Relaxed structures: P213 RuSi(100) on I4/mmm Ca4As2O(001)

1 cell of RuSi(100) on 1 of Ca4As2O(001), with [001] along [010]; the film is strained by −3.6% and −3.6% in the plane and +5.2% along its normal. The learned potential PET-MAD placed the film on the substrate, for up to three pairs of terminations. DFT then relaxed up to 6 Å on each side of the interface, with the rest of the substrate held and the rest of the film rigid, and the same atoms of each slab alone.

The interface (6 As, 12 Ca, 3 O, 20 Ru and 20 Si atoms), relaxed in r2SCAN+rVV10:
61
Lattice="4.5304 0 0 0 4.5304 0 0 0 60.48" pbc="T T F"
Ca 0.002 0.004 7.434
As 2.263 2.263 7.839
O 4.53 4.529 9.904
Ca 2.263 0 9.951
Ca 4.527 2.265 9.954
As 2.265 2.265 12.052
Ca 0 0 12.581
Ca 2.265 2.265 14.997
As 0 0 15.526
Ca 2.265 0 17.629
Ca 0 2.265 17.629
O 2.265 2.265 17.629
As 0 0 19.731
Ca 2.265 2.265 20.26
Ca 0 0 22.676
As 2.265 2.265 23.205
O 4.52 0.008 25.142
Ca 2.257 0.007 25.247
Ca 4.511 2.274 25.255
As 2.204 2.279 27.354
Ca 0.12 0.038 28.037
Ru 1.95 2.339 29.824
Si 2.71 0.053 30.311
Si 4.185 2.236 30.735
Ru 0.479 0.035 31.14
Ru 2.832 3.424 32.454
Si 1.898 1.271 32.603
Si 0.498 3.543 33.372
Ru 4.09 1.163 33.602
Ru 1.823 2.278 34.884
Si 2.741 4.429 35.071
Si 4.169 2.168 35.826
Ru 0.554 0.012 36.048
Ru 2.82 3.408 37.343
Si 1.897 1.255 37.566
Si 0.482 3.514 38.301
Ru 4.093 1.145 38.521
Ru 1.834 2.275 39.817
Si 2.751 4.432 40.038
Si 4.169 2.168 40.773
Ru 0.554 0.012 40.995
Ru 2.82 3.408 42.29
Si 1.897 1.255 42.513
Si 0.482 3.514 43.248
Ru 4.093 1.145 43.468
Ru 1.834 2.275 44.764
Si 2.751 4.432 44.985
Si 4.169 2.168 45.72
Ru 0.554 0.012 45.942
Ru 2.82 3.408 47.237
Si 1.897 1.255 47.46
Si 0.482 3.519 48.194
Ru 4.097 1.154 48.405
Ru 1.835 2.261 49.704
Si 2.749 4.418 49.885
Si 4.17 2.151 50.721
Ru 0.549 4.51 50.798
Ru 2.771 3.493 52.131
Si 1.924 1.299 52.325
Ru 4.225 1.223 53.114
Si 0.508 3.483 53.064

The strained slab of P213 RuSi(100) alone (20 Ru and 20 Si atoms), relaxed in r2SCAN+rVV10:
40
Lattice="4.5304 0 0 0 4.5304 0 0 0 36" pbc="T T F"
Ru 1.907 2.219 6.512
Si 2.699 4.48 6.586
Si 4.148 2.198 7.252
Ru 0.454 0.002 7.536
Si 1.886 1.328 8.882
Ru 2.806 3.494 8.858
Si 0.472 3.594 9.759
Ru 4.056 1.208 9.955
Ru 1.785 2.31 11.247
Si 2.7 4.468 11.42
Si 4.128 2.208 12.181
Ru 0.513 0.051 12.403
Ru 2.779 3.448 13.698
Si 1.855 1.295 13.921
Si 0.441 3.554 14.656
Ru 4.052 1.184 14.876
Ru 1.792 2.314 16.172
Si 2.71 4.472 16.393
Si 4.128 2.208 17.128
Ru 0.513 0.051 17.35
Ru 2.779 3.448 18.645
Si 1.855 1.295 18.867
Si 0.441 3.554 19.603
Ru 4.052 1.184 19.823
Ru 1.792 2.314 21.119
Si 2.71 4.472 21.34
Si 4.128 2.208 22.075
Ru 0.513 0.051 22.297
Ru 2.779 3.448 23.592
Si 1.855 1.295 23.814
Si 0.441 3.559 24.549
Ru 4.056 1.193 24.76
Ru 1.793 2.3 26.059
Si 2.708 4.457 26.24
Si 4.129 2.191 27.076
Ru 0.508 0.019 27.152
Ru 2.729 3.533 28.486
Si 1.883 1.338 28.68
Si 0.467 3.523 29.419
Ru 4.184 1.262 29.469
